Relaxed crystal structures

MnGeO4 (Cmmm), relaxed in HSE06:
{"group": "Cmmm", "cell": {"a": 6.198, "b": 6.236, "c": 2.857}, "sites": [["Mn", "2a", 0, 0, 0], ["Ge", "2c", 0.5, 0, 0.5], ["O", "4g", 0.306, 0, 0], ["O", "4j", 0, 0.1935, 0.5]]}
